Relaxed point defects in CdBe2Se3 (Fdd2)

Each is one defect in a periodic cell, named by the atoms that it adds and removes. Nearby atoms may have rearranged, and its site needn't be the most stable one. Unless it was free, the lattice is the bulk crystal's, which may come from another functional.

One interstitial Ag atom (AgBe24Cd12Se36, charge -1), relaxed in r2SCAN:
73
Lattice="0 0 -10.769 0 11.6902 -5.3845 11.7266 0 -5.3845" pbc="T T T"
Cd 9.78 9.857 -18.897
Se 10.021 7.625 -17.55
Se 6.302 11.213 -17.286
Cd 7.82 7.69 -16.168
Be 3.937 7.833 -16.158
Be 4.422 11.569 -16.093
Be 8.077 11.622 -16.079
Se 7.94 1.908 -14.871
Se 3.813 9.738 -14.923
Se 11.596 9.81 -14.921
Se 0.278 9.998 -14.897
Se 11.475 1.831 -14.762
Se 8.122 9.864 -14.768
Se 7.807 5.549 -14.679
Se 3.962 6.155 -14.65
Be 5.897 5.816 -13.452
Be 1.98 5.9 -13.471
Be 9.776 5.883 -13.511
Be 2.011 9.741 -13.52
Be 9.74 2.021 -13.449
Be 9.806 9.686 -13.405
Cd 5.907 9.836 -13.389
Cd 5.751 1.67 -13.318
Ag 3.177 0.72 -12.296
Se 2.186 3.992 -12.279
Se 9.96 4.001 -12.328
Se 1.759 7.817 -12.29
Se 5.689 4.038 -12.154
Se 9.592 7.739 -12.245
Se 6.115 7.558 -12.125
Se 9.86 0.289 -11.986
Se 2.03 11.387 -11.996
Se 9.49 11.299 -11.83
Be 3.984 3.842 -10.787
Cd 0.055 4.04 -10.753
Cd 3.89 7.742 -10.777
Be 7.842 7.788 -10.78
Be 0.008 7.917 -10.79
Cd 7.882 3.956 -10.738
Be 7.662 11.648 -10.673
Se 4.255 1.908 -9.526
Se 7.582 9.682 -9.534
Se 7.719 1.721 -9.404
Se 4.162 9.948 -9.414
Se 3.942 5.567 -9.309
Se 7.883 6.12 -9.261
Se 0.055 6.222 -9.298
Cd 2.045 1.836 -8.121
Be 5.955 1.997 -8.058
Be 5.906 5.824 -8.085
Be 9.809 5.829 -8.058
Be 2.011 5.947 -8.133
Be 5.92 9.625 -8.058
Cd 9.964 1.754 -8.035
Cd 2.026 10.08 -7.846
Se 6.132 3.927 -6.865
Se 1.781 4.168 -6.895
Se 5.664 7.709 -6.866
Se 9.585 4.049 -6.758
Se 2.207 7.683 -6.769
Se 5.795 0.314 -6.541
Be 0.017 4.012 -5.597
Cd 3.943 4.075 -5.454
Be 0.069 0.033 -5.439
Be 3.894 0.009 -5.364
Be 7.858 3.83 -5.376
Cd 0.006 7.724 -5.38
Be 11.388 0.083 -5.311
Se 0.164 2.125 -4.543
Se 3.61 1.84 -4.13
Se 0.01 5.574 -3.91
Be 1.711 2.256 -2.953
Se 0.649 0.664 -1.766

One interstitial Ag atom (AgBe24Cd12Se36, charge -3), loosely relaxed in r2SCAN:
73
Lattice="0 0 -10.769 0 11.6902 -5.3845 11.7266 0 -5.3845" pbc="T T T"
Cd 9.878 10.007 -18.624
Se 9.947 7.399 -17.733
Se 5.825 11.358 -17.283
Be 11.707 7.807 -16.465
Se 11.21 9.883 -16.262
Cd 7.93 7.77 -16.161
Be 11.725 0.038 -16.031
Se 7.944 2.053 -14.999
Se 3.751 9.737 -14.974
Se 11.435 1.845 -14.751
Se 0.261 9.943 -14.793
Se 7.818 5.592 -14.684
Se 3.98 6.145 -14.712
Se 8.148 9.955 -14.75
Be 9.608 2.154 -13.509
Be 2.002 5.81 -13.535
Be 5.89 5.876 -13.467
Be 9.752 5.921 -13.453
Be 2.043 9.688 -13.509
Cd 5.896 9.866 -13.486
Cd 5.937 1.802 -13.369
Be 9.665 9.601 -13.071
Se 1.8 7.701 -12.391
Se 2.195 3.953 -12.279
Se 10.005 4.035 -12.286
Se 5.655 4.101 -12.161
Se 9.338 0.613 -12.078
Se 6.019 7.623 -12.121
Se 9.403 7.647 -12.052
Se 2.37 11.381 -12.063
Se 9.741 11.431 -11.777
Se 1.956 0.532 -11.637
Be 7.733 0.066 -10.751
Be 3.938 3.875 -10.783
Cd 7.873 3.976 -10.807
Be 4.152 11.63 -10.759
Be 3.894 0.015 -10.696
Cd 0.055 4.069 -10.742
Cd 3.796 7.686 -10.738
Be 7.703 7.789 -10.675
Be 0.928 11.347 -10.327
Se 4.215 1.973 -9.5
Se 4.392 9.846 -9.483
Se 7.749 9.769 -9.467
Se 7.626 1.804 -9.39
Se 3.884 5.54 -9.258
Se 7.759 6.065 -9.259
Se 0.007 6.281 -9.3
Ag 2.337 11.043 -8.536
Cd 9.927 1.65 -8.158
Be 9.759 5.67 -8.169
Cd 0.193 9.635 -8.236
Cd 1.981 1.818 -8.114
Be 5.855 5.845 -8.062
Be 5.993 9.671 -8.068
Be 5.936 2.041 -8.035
Be 1.958 5.929 -8.044
Se 6.083 3.967 -6.855
Se 2.254 7.734 -6.887
Se 9.601 3.936 -6.828
Se 1.749 4.094 -6.813
Se 5.731 7.753 -6.847
Se 5.996 0.32 -6.575
Be 7.852 3.913 -5.463
Cd 0.043 7.789 -5.519
Be 3.918 7.83 -5.481
Be 0.041 3.861 -5.434
Cd 3.923 3.989 -5.392
Be 7.844 0.052 -5.276
Se 0.288 1.893 -4.291
Se 3.777 1.758 -4.062
Se 0.005 5.55 -3.981
Be 1.941 1.871 -2.734

One interstitial Ag atom (AgBe24Cd12Se36, charge -2, atomic moments summing to 0.5 μB), relaxed in r2SCAN:
73
Lattice="0 0 -10.769 0 11.6902 -5.3845 11.7266 0 -5.3845" pbc="T T T"
Cd 9.807 9.872 -18.927
Se 10.029 7.651 -17.551
Se 6.322 11.165 -17.286
Cd 7.821 7.711 -16.182
Be 3.942 7.81 -16.16
Be 7.838 3.831 -16.117
Be 4.423 11.59 -16.133
Be 8.077 11.608 -16.073
Se 3.825 9.735 -14.936
Se 11.63 9.815 -14.888
Se 0.3 10.005 -14.937
Se 11.46 1.825 -14.752
Se 7.893 1.908 -14.832
Se 8.138 9.86 -14.75
Se 7.804 5.568 -14.679
Se 3.97 6.145 -14.645
Be 1.975 5.904 -13.468
Be 9.78 5.886 -13.52
Be 2.02 9.732 -13.541
Be 9.719 2.018 -13.448
Be 5.906 5.832 -13.443
Be 9.833 9.695 -13.398
Cd 5.91 9.845 -13.393
Cd 5.633 1.664 -13.234
Ag 3.144 0.763 -12.296
Se 2.199 4.009 -12.287
Se 9.951 4.006 -12.338
Se 1.761 7.817 -12.299
Se 9.601 7.735 -12.241
Se 5.712 4.074 -12.145
Se 6.123 7.574 -12.131
Se 9.855 0.279 -11.986
Se 2.029 11.355 -12.007
Se 9.479 11.3 -11.824
Be 3.991 3.814 -10.809
Cd 0.059 4.011 -10.777
Cd 3.892 7.748 -10.773
Be 7.847 7.794 -10.785
Be 0.013 7.941 -10.773
Be 3.895 11.678 -10.767
Cd 7.894 3.946 -10.722
Be 7.655 11.656 -10.666
Se 4.26 1.904 -9.508
Se 7.593 9.681 -9.535
Se 7.726 1.717 -9.393
Se 4.162 9.938 -9.42
Se 3.943 5.555 -9.324
Se 11.725 5.566 -9.296
Se 7.891 6.126 -9.262
Se 0.055 6.209 -9.32
Be 2.017 5.908 -8.151
Cd 2.041 1.809 -8.105
Be 5.903 5.817 -8.096
Be 5.922 9.61 -8.077
Cd 9.974 1.811 -8.016
Be 5.954 2.001 -8.043
Be 9.806 5.849 -8.044
Cd 2.104 10.087 -7.651
Se 6.133 3.935 -6.864
Se 1.764 4.145 -6.917
Se 5.665 7.692 -6.876
Se 2.227 7.585 -6.762
Se 9.555 4.093 -6.727
Se 5.799 0.311 -6.545
Be 0.009 3.999 -5.617
Cd 3.93 4.073 -5.473
Be 0.072 0.019 -5.434
Cd 0.027 7.714 -5.392
Be 11.383 0.106 -5.338
Se 0.165 2.119 -4.583
Se 3.587 1.835 -4.195
Be 1.706 2.277 -2.971
Se 0.591 0.75 -1.787

One interstitial Ag atom (AgBe24Cd12Se36, atomic moments summing to 0.6 μB), relaxed in r2SCAN:
73
Lattice="0 0 -10.769 0 11.6902 -5.3845 11.7266 0 -5.3845" pbc="T T T"
Cd 9.728 9.858 -18.843
Se 9.988 7.608 -17.546
Se 6.252 11.281 -17.316
Cd 7.794 7.696 -16.152
Be 3.926 7.854 -16.173
Be 11.71 7.864 -16.196
Be 8.044 11.673 -16.077
Be 4.46 11.633 -15.938
Se 8.046 1.926 -14.958
Se 3.741 9.781 -14.955
Se 11.484 9.783 -14.998
Se 11.497 1.812 -14.803
Se 8.069 9.898 -14.785
Se 0.216 9.956 -14.841
Se 7.799 5.557 -14.657
Se 3.948 6.194 -14.64
Be 9.786 2.03 -13.461
Be 1.962 5.873 -13.465
Be 9.774 5.88 -13.493
Be 1.961 9.729 -13.494
Cd 5.952 1.837 -13.445
Be 5.88 5.857 -13.444
Be 9.773 9.686 -13.443
Cd 5.853 9.856 -13.417
Ag 3.619 0.713 -12.505
Se 2.175 3.947 -12.281
Se 9.972 3.985 -12.304
Se 1.747 7.794 -12.275
Se 9.573 7.761 -12.252
Se 5.672 4.088 -12.146
Se 6.078 7.607 -12.121
Se 9.836 0.319 -11.983
Se 2.009 11.376 -11.966
Se 9.61 11.361 -11.913
Be 11.719 3.942 -10.886
Be 3.951 3.849 -10.799
Cd 0.054 4.045 -10.755
Cd 11.7 7.706 -10.752
Be 7.824 7.82 -10.792
Cd 7.874 4.005 -10.749
Cd 3.869 7.725 -10.74
Be 7.722 11.674 -10.748
Se 7.594 9.737 -9.574
Se 4.22 1.929 -9.513
Se 7.669 1.768 -9.428
Se 4.141 9.975 -9.384
Se 3.907 5.546 -9.283
Se 11.718 5.555 -9.281
Se 0.039 6.2 -9.283
Se 7.864 6.156 -9.27
Cd 2.02 1.807 -8.105
Be 5.935 2.017 -8.055
Be 5.891 5.841 -8.094
Be 9.789 5.839 -8.073
Be 1.974 5.882 -8.094
Be 5.928 9.651 -8.071
Cd 1.874 9.858 -8.066
Cd 9.882 1.799 -8.036
Se 6.125 3.948 -6.869
Se 5.654 7.739 -6.878
Se 1.746 4.1 -6.833
Se 9.585 4.072 -6.759
Se 2.183 7.634 -6.753
Se 5.805 0.326 -6.555
Cd 3.947 4.135 -5.454
Be 0.034 0.021 -5.428
Be 3.9 0.025 -5.368
Be 7.857 3.877 -5.395
Be 11.466 0.03 -5.307
Se 0.126 2.032 -4.37
Se 3.63 1.861 -4.152
Be 1.744 2.126 -2.853
Se 1.133 0.4 -1.545

One interstitial Ag atom (AgBe48Cd24Se72, charge +1), relaxed in r2SCAN:
145
Lattice="-7.8177 -11.6902 5.3845 -7.8177 11.6902 -5.3845 3.9089 -11.6902 -10.769" pbc="T T T"
Se -3.684 -1.757 -14.843
Cd -5.898 -1.815 -13.48
Se -1.778 -7.774 -12.274
Se -2.179 -3.956 -12.275
Se -6.031 -7.625 -12.208
Se -5.632 -4.07 -12.171
Se -5.88 0.319 -11.969
Be -11.706 -11.678 -10.763
Be -3.905 -11.69 -10.762
Be -7.685 -7.803 -10.85
Be -0.045 -7.84 -10.795
Cd -7.855 -3.952 -10.831
Be -3.92 -3.858 -10.794
Be -7.813 0.01 -10.761
Cd -3.881 -7.673 -10.743
Be -3.944 -0.024 -10.739
Se -8.043 -13.614 -9.576
Se -0.226 -13.605 -9.578
Se -7.577 -9.789 -9.559
Se 0.234 -9.769 -9.588
Se -4.143 -1.938 -9.557
Se -3.687 1.905 -9.577
Se -3.698 -13.461 -9.464
Se -11.917 -9.873 -9.473
Ag -9.749 -7.889 -9.489
Se -7.6 -1.756 -9.451
Se -8.029 1.774 -9.459
Se -4.122 -9.928 -9.445
Se -0.021 -6.168 -9.273
Se -7.746 -6.061 -9.285
Se -3.861 -5.524 -9.264
Be -9.783 -13.729 -8.106
Be -1.971 -13.664 -8.11
Cd -5.904 -13.513 -8.083
Cd -1.899 -9.868 -8.081
Be -5.828 -9.702 -8.068
Be 1.972 -9.685 -8.099
Be -1.941 -5.849 -8.059
Be -5.878 -1.998 -8.085
Cd -9.815 -1.805 -8.087
Cd -1.995 -1.829 -8.069
Cd -5.825 1.819 -8.074
Be -5.869 5.844 -8.072
Be -9.76 -5.778 -8.006
Be -5.787 -5.829 -8.044
Cd -9.733 -10.085 -7.915
Se -1.743 -19.438 -6.923
Se -6.245 -19.33 -6.914
Se -2.19 -15.609 -6.904
Se -5.616 -7.763 -6.876
Se 2.186 -7.766 -6.88
Se -6.075 -3.926 -6.864
Se -5.658 -15.772 -6.777
Se -2.155 -7.62 -6.76
Se -1.732 -4.08 -6.761
Se -6.078 4.076 -6.773
Se -9.953 -7.625 -6.716
Se -9.56 -4.039 -6.737
Se -1.923 -12.005 -6.574
Se -5.881 -11.382 -6.564
Se -5.841 -0.322 -6.576
Se -9.796 0.325 -6.579
Se -1.979 0.315 -6.576
Se -9.743 -12.138 -6.478
Cd -4.121 -19.286 -5.614
Cd -7.859 -15.718 -5.39
Be -3.925 -15.532 -5.427
Be -3.899 -11.698 -5.39
Be -11.734 -7.845 -5.389
Be -3.876 -7.84 -5.395
Cd 0.048 -7.664 -5.377
Cd -11.779 -4.024 -5.366
Cd -3.933 -4.019 -5.367
Be -0.008 -3.857 -5.405
Be -7.816 -3.849 -5.389
Be -11.723 -0.001 -5.381
Be -7.819 -0.008 -5.399
Be -3.915 -0.008 -5.385
Be -7.806 3.855 -5.419
Cd -3.87 4.022 -5.398
Cd -7.858 7.685 -5.402
Be -7.778 -11.719 -5.334
Cd -7.726 -7.678 -5.347
Se -4.131 -13.618 -4.195
Se -3.682 -9.781 -4.195
Se -8.041 -1.915 -4.183
Se -0.226 -1.917 -4.196
Se -7.595 1.913 -4.212
Se -8.028 -9.936 -4.066
Se -11.51 -1.766 -4.073
Se -3.688 -1.763 -4.066
Se -11.944 1.774 -4.083
Se -4.148 1.765 -4.097
Se -7.591 -13.487 -4.047
Se -3.887 -17.226 -3.905
Se -11.75 -6.169 -3.879
Se -3.928 -6.165 -3.878
Se -7.791 -5.526 -3.878
Se 0.025 -5.523 -3.884
Se -7.843 5.538 -3.908
Cd -1.925 1.745 -2.761
Be -5.875 -17.549 -2.692
Be -5.862 -13.697 -2.701
Cd -5.814 -9.875 -2.688
Be -9.761 -9.708 -2.713
Be -1.941 -9.696 -2.719
Be -9.77 -5.853 -2.701
Be -5.857 -5.846 -2.681
Be -1.95 -5.848 -2.7
Be -9.787 -1.993 -2.714
Be -1.961 -1.993 -2.712
Cd -13.724 -1.812 -2.707
Cd -5.901 -1.82 -2.694
Cd -9.728 1.785 -2.724
Be -5.867 1.982 -2.725
Be -5.88 5.83 -2.714
Be -9.764 5.862 -2.716
Se -6.08 -15.635 -1.5
Se -9.548 -7.769 -1.506
Se -1.729 -7.763 -1.504
Se -10.004 -3.932 -1.513
Se -2.182 -3.928 -1.508
Se -6.079 -7.618 -1.385
Se -13.47 -4.065 -1.401
Se -5.646 -4.073 -1.386
Se -5.831 -12.018 -1.191
Se -9.748 -0.32 -1.185
Se -1.917 -0.318 -1.179
Se -13.695 0.322 -1.196
Se -5.886 0.321 -1.191
Be -7.814 -11.702 -0.02
Be -7.808 -7.836 -0.035
Cd -3.868 -7.661 -0.012
Cd -7.863 -4.016 -0.023
Be -11.749 -3.849 -0.046
Be -3.921 -3.846 -0.033
Be -11.728 -0.02 -0.018
Be -3.909 -0.001 -0.01
Se -7.588 -9.778 1.175
Se -7.856 -6.156 1.485
Se -11.73 -5.514 1.469
Se -3.888 -5.518 1.489
Be -5.854 -9.724 2.65
Be -9.806 -5.812 2.643
Be -5.874 -5.812 2.65

One interstitial O atom (Be24Cd12OSe36, charge -2), loosely relaxed in r2SCAN:
73
Lattice="0 0 -10.769 0 11.6902 -5.3845 11.7266 0 -5.3845" pbc="T T T"
Cd 9.68 9.852 -18.834
Se 9.97 7.605 -17.537
Se 5.99 11.377 -17.397
Cd 7.767 7.721 -16.16
Be 11.703 7.844 -16.193
Be 3.867 7.88 -16.126
Se 8.074 1.937 -15.016
Se 3.641 9.766 -14.978
Se 11.462 9.785 -15.004
Se 11.519 1.771 -14.84
Se 0.157 9.903 -14.811
Se 8.011 9.953 -14.835
Se 7.823 5.575 -14.686
Se 3.933 6.167 -14.661
Cd 5.904 1.835 -13.578
Be 9.776 2.007 -13.515
Be 1.933 5.89 -13.488
Be 5.884 5.898 -13.471
Be 9.781 5.87 -13.498
Be 1.962 9.675 -13.517
Be 9.743 9.71 -13.501
Cd 5.736 9.89 -13.529
Se 9.971 3.952 -12.316
Se 2.127 4.067 -12.278
Se 1.725 7.78 -12.267
Se 9.541 7.777 -12.288
Se 5.766 4.129 -12.228
Se 6.059 7.662 -12.165
Se 9.722 0.327 -12.006
O 3.883 1.861 -12.034
Se 1.971 11.331 -11.979
Se 9.746 11.382 -11.982
Be 4.004 3.205 -11.25
Be 3.96 0.604 -11.13
Be 7.827 0.024 -10.779
Be 11.691 0.047 -10.831
Be 11.695 3.831 -10.83
Cd 0.042 4.03 -10.757
Cd 11.659 7.688 -10.773
Be 7.792 7.839 -10.817
Be 3.909 11.672 -10.793
Be 7.814 11.685 -10.794
Cd 7.871 4.029 -10.742
Cd 3.861 7.626 -10.728
Be 11.627 11.653 -10.748
Se 7.579 9.764 -9.599
Se 4.115 9.927 -9.455
Se 7.632 1.783 -9.435
Se 4.186 1.951 -9.295
Se 11.675 5.548 -9.302
Se 0.034 6.191 -9.275
Se 7.83 6.187 -9.271
Se 3.912 5.57 -9.212
Cd 9.915 1.82 -8.15
Be 2.026 5.894 -8.067
Be 5.799 5.899 -8.061
Be 9.768 5.85 -8.09
Be 5.856 9.707 -8.095
Cd 1.878 9.837 -8.13
Cd 1.962 1.825 -8.008
Be 5.945 2.01 -8.001
Se 6.119 3.973 -6.846
Se 1.703 4.123 -6.785
Se 9.58 4.067 -6.799
Se 5.633 7.801 -6.849
Se 2.141 7.639 -6.737
Se 5.875 0.291 -6.559
Be 7.864 3.887 -5.426
Cd 3.918 4.059 -5.43
Se 0.199 1.927 -4.331
Se 3.68 1.782 -4.216
Be 2.653 1.948 -2.222
Se 1.701 0.183 -1.195

One interstitial O atom (Be24Cd12OSe36), loosely relaxed in r2SCAN:
73
Lattice="0 0 -10.769 0 11.6902 -5.3845 11.7266 0 -5.3845" pbc="T T T"
Cd 9.732 9.812 -18.874
Se 10 7.564 -17.564
Se 5.917 11.355 -17.364
Cd 11.669 4.084 -16.2
Cd 7.786 7.673 -16.181
Be 11.711 7.843 -16.192
Be 7.834 11.675 -16.17
Be 3.982 11.613 -16.097
Be 0.036 11.685 -16.137
Se 8.073 1.901 -15.012
Se 11.506 9.771 -15.005
Se 11.577 1.815 -14.905
Se 3.758 9.732 -14.936
Se 0.25 9.933 -14.812
Se 8.055 9.904 -14.847
Se 7.833 5.533 -14.69
Se 4.08 6.202 -14.729
Be 9.807 1.971 -13.561
Cd 5.995 1.822 -13.466
Be 5.964 5.834 -13.45
Be 9.795 5.834 -13.5
Be 2.279 6.225 -13.487
Be 9.793 9.679 -13.493
Be 2.013 9.794 -13.482
Cd 5.873 9.876 -13.429
Se 1.44 4.327 -13.032
Be 2.583 2.062 -12.822
Se 9.974 3.9 -12.357
Se 9.593 7.73 -12.255
Se 1.792 7.914 -12.252
Se 5.686 4.075 -12.169
Se 6.116 7.604 -12.158
Se 9.721 0.284 -12.053
Se 2.019 11.434 -11.974
Se 9.85 11.357 -11.978
O 2.779 3.179 -11.809
Be 11.677 0.011 -10.873
Be 3.902 3.629 -10.87
Be 11.658 3.716 -10.877
Cd 7.878 3.967 -10.774
Be 7.826 7.815 -10.797
Be 7.862 11.668 -10.797
Cd 3.935 7.632 -10.733
Se 7.616 9.75 -9.605
Se 4.222 1.811 -9.5
Se 4.14 9.907 -9.465
Se 7.64 1.732 -9.447
Se 3.85 5.442 -9.337
Se 11.53 5.45 -9.332
Se 7.788 6.131 -9.293
Se 0.065 6.172 -9.29
Cd 9.911 1.777 -8.164
Cd 2.037 1.871 -8.099
Be 5.925 1.944 -8.063
Be 1.991 5.82 -8.08
Be 5.812 5.793 -8.116
Be 9.652 5.795 -8.073
Be 5.879 9.692 -8.12
Cd 1.912 9.854 -8.143
Se 6.022 3.906 -6.863
Se 5.671 7.75 -6.935
Se 9.472 4.015 -6.814
Se 1.724 4.086 -6.751
Se 2.199 7.609 -6.781
Se 5.866 0.308 -6.525
Be 3.963 7.868 -5.464
Be 7.79 3.836 -5.432
Cd 0.02 7.706 -5.38
Be 3.912 0.017 -5.32
Cd 3.89 3.975 -5.333
Se 0.205 1.842 -4.35
Se 3.714 1.773 -3.948
Se 2.006 0.18 -1.113

One interstitial O atom (Be24Cd12OSe36, charge +2), loosely relaxed in r2SCAN:
73
Lattice="0 0 -10.769 0 11.6902 -5.3845 11.7266 0 -5.3845" pbc="T T T"
Cd 9.725 9.752 -18.893
Se 10.088 7.507 -17.582
Se 5.88 11.365 -17.329
Be 11.679 11.51 -16.283
Cd 11.656 3.993 -16.167
Cd 7.896 7.721 -16.2
Be 3.944 7.927 -16.179
Be 7.823 11.654 -16.163
Se 8.01 1.869 -14.97
Se 11.531 9.66 -15.001
Se 3.707 9.836 -14.991
Se 11.525 1.752 -14.857
Se 0.254 9.898 -14.803
Se 8.059 9.908 -14.814
Se 7.938 5.535 -14.715
Se 4.159 6.211 -14.717
Cd 5.821 1.643 -13.59
Be 6.081 6.054 -13.641
Be 9.755 1.898 -13.523
Be 9.844 5.806 -13.474
Be 2.025 9.629 -13.484
Be 9.81 9.626 -13.487
Cd 5.829 9.883 -13.48
Se 1.339 4.183 -13.158
Be 3.028 5.63 -12.883
Se 5.711 4.175 -12.538
Se 9.894 3.849 -12.324
Se 1.895 7.64 -12.269
Se 9.637 7.676 -12.206
Se 6.126 7.636 -12.144
Se 9.703 0.21 -12.034
O 3.906 4.565 -11.962
Se 1.995 11.313 -11.997
Se 9.814 11.293 -11.954
Be 11.611 3.624 -10.908
Be 3.889 0.066 -10.832
Be 0.108 7.728 -10.816
Be 7.845 7.828 -10.791
Be 7.814 11.643 -10.802
Be 3.886 11.688 -10.783
Cd 7.811 3.998 -10.717
Cd 3.951 7.769 -10.665
Be 3.945 4.051 -10.496
Se 4.115 2.021 -9.616
Se 7.584 9.744 -9.592
Se 7.551 1.745 -9.488
Se 4.117 9.994 -9.385
Se 11.5 5.214 -9.278
Se 0.1 6.088 -9.269
Se 7.793 6.136 -9.26
Se 3.912 5.657 -9.079
Cd 9.745 1.699 -8.097
Cd 1.988 1.792 -8.058
Be 5.855 1.999 -8.085
Be 5.871 9.699 -8.089
Be 9.624 5.721 -8.009
Be 1.933 5.843 -7.965
Be 5.887 5.87 -7.961
Cd 1.88 9.886 -8.049
Se 6.054 3.915 -6.848
Se 9.458 3.945 -6.773
Se 5.705 7.806 -6.837
Se 1.677 4.037 -6.736
Se 2.172 7.629 -6.698
Se 5.822 0.318 -6.582
Be 7.781 3.788 -5.395
Cd 3.9 4.056 -5.401
Be 0.004 11.666 -5.386
Cd 0.033 7.64 -5.266
Se 0.062 1.708 -4.362
Se 3.606 1.798 -4.125
Be 1.75 1.888 -2.984
Se 1.881 0.43 -1.236

One interstitial O atom (Be24Cd12OSe36, charge -1, atomic moments summing to 0.7 μB), loosely relaxed in r2SCAN:
73
Lattice="0 0 -10.769 0 11.6902 -5.3845 11.7266 0 -5.3845" pbc="T T T"
Cd 9.773 9.692 -18.749
Se 5.884 11.379 -17.368
Se 10.198 7.505 -17.349
Cd 7.876 7.608 -16.177
Be 7.791 11.642 -16.147
Se 8.007 1.875 -14.962
Se 3.718 9.818 -15.045
Se 0.161 9.91 -14.901
Se 11.457 9.876 -14.921
Se 11.461 1.701 -14.817
Se 7.974 9.868 -14.846
Se 3.959 6.11 -14.733
Se 7.722 5.484 -14.636
Se 11.563 5.601 -14.212
Be 1.967 9.775 -13.655
Be 1.967 5.862 -13.592
Cd 5.86 1.824 -13.481
Be 9.724 1.91 -13.463
Be 5.817 5.827 -13.453
Be 9.707 9.677 -13.503
Cd 5.779 9.817 -13.441
Be 9.57 5.695 -13.313
Se 1.841 7.855 -12.641
Se 2.163 3.983 -12.271
Se 9.492 7.722 -12.254
Se 5.606 4.053 -12.151
Se 9.838 3.773 -12.129
Se 6.035 7.58 -12.122
Se 9.719 0.234 -11.961
Se 1.961 11.35 -11.979
Se 9.74 11.337 -11.964
Be 3.907 0.035 -10.807
Be 11.697 0.013 -10.761
Cd 0.013 3.917 -10.809
Be 3.908 3.878 -10.757
Cd 11.654 7.625 -10.792
Cd 3.743 7.668 -10.801
Be 7.774 7.819 -10.771
Be 0.58 8.049 -10.761
Be 7.797 11.643 -10.755
Be 11.668 11.673 -10.777
Be 11.676 3.769 -10.746
Be 3.871 11.668 -10.741
Cd 7.717 3.994 -10.637
O 1.58 7.495 -9.804
Se 4.084 1.914 -9.555
Se 7.62 9.741 -9.527
Se 7.553 1.695 -9.429
Se 4.115 9.916 -9.439
Se 11.672 5.498 -9.286
Se 3.949 5.511 -9.246
Se 7.869 6.17 -9.213
Be 1.876 6.589 -8.668
Cd 9.761 1.783 -8.066
Be 5.83 1.944 -8.079
Be 5.86 5.828 -8.077
Be 5.847 9.683 -8.101
Cd 1.888 9.872 -8.061
Cd 1.944 1.841 -8.022
Be 9.821 5.851 -8.003
Se 6.064 3.883 -6.877
Se 5.685 7.751 -6.863
Se 9.514 4.038 -6.761
Se 1.606 4.036 -6.733
Se 2.159 7.636 -6.723
Se 5.807 0.274 -6.55
Cd 3.854 3.997 -5.488
Be 7.788 3.809 -5.391
Be 3.921 7.834 -5.434
Se 3.658 1.78 -4.084
Se 0.182 1.887 -4.143
Be 1.947 2.011 -2.697
Se 1.903 0.351 -1.184

One interstitial O atom (Be24Cd12OSe36, charge +1, atomic moments summing to 0.7 μB), loosely relaxed in r2SCAN:
73
Lattice="0 0 -10.769 0 11.6902 -5.3845 11.7266 0 -5.3845" pbc="T T T"
Cd 9.75 9.798 -18.845
Se 10.019 7.547 -17.573
Se 5.927 11.362 -17.354
Cd 7.801 7.685 -16.19
Be 7.834 11.681 -16.155
Be 3.991 11.616 -16.081
Be 0.047 11.675 -16.111
Se 8.047 1.894 -14.996
Se 11.536 9.727 -14.996
Se 11.576 1.823 -14.923
Se 3.776 9.73 -14.934
Se 0.259 9.928 -14.782
Se 8.073 9.911 -14.847
Se 7.846 5.543 -14.692
Se 4.147 6.21 -14.718
Be 9.806 1.982 -13.594
Cd 5.929 1.824 -13.48
Be 9.806 5.848 -13.533
Be 9.802 9.675 -13.489
Be 2.044 9.772 -13.488
Be 6.005 5.846 -13.442
Be 2.424 6.223 -13.418
Cd 5.891 9.881 -13.421
Se 1.311 4.404 -13.246
Be 2.609 2.055 -12.723
Se 9.929 3.902 -12.408
Se 9.614 7.729 -12.26
Se 5.654 4.075 -12.188
Se 1.829 7.898 -12.243
Se 6.139 7.614 -12.144
Se 9.757 0.324 -12.021
Se 9.86 11.336 -11.951
Se 2.052 11.418 -11.987
O 2.718 3.226 -11.804
Be 11.614 3.789 -10.983
Be 3.855 3.651 -10.879
Cd 0.047 4.076 -10.869
Be 0.048 11.566 -10.91
Cd 7.844 3.982 -10.798
Be 0.01 7.801 -10.815
Be 7.847 7.819 -10.786
Be 7.858 11.666 -10.778
Cd 3.976 7.643 -10.706
Se 7.636 9.754 -9.577
Se 4.231 1.824 -9.503
Se 7.646 1.751 -9.448
Se 11.387 5.418 -9.406
Se 4.158 9.917 -9.448
Se 3.85 5.454 -9.327
Se 0.087 6.15 -9.3
Se 7.755 6.126 -9.29
Cd 9.842 1.772 -8.055
Cd 2.037 1.871 -8.116
Be 5.923 1.958 -8.05
Be 1.998 5.828 -8.081
Be 5.793 5.795 -8.104
Be 9.582 5.777 -8.065
Be 5.894 9.696 -8.105
Cd 1.94 9.825 -8.114
Se 5.677 7.757 -6.933
Se 6.024 3.906 -6.848
Se 9.482 4.018 -6.775
Se 1.728 4.087 -6.755
Se 2.206 7.592 -6.75
Se 5.867 0.314 -6.513
Be 3.984 7.875 -5.456
Be 7.785 3.836 -5.413
Cd 0.029 7.718 -5.367
Be 3.924 0.011 -5.311
Cd 3.892 3.98 -5.312
Se 0.013 1.837 -4.498
Se 3.571 1.769 -3.955
Se 2.006 0.162 -1.092
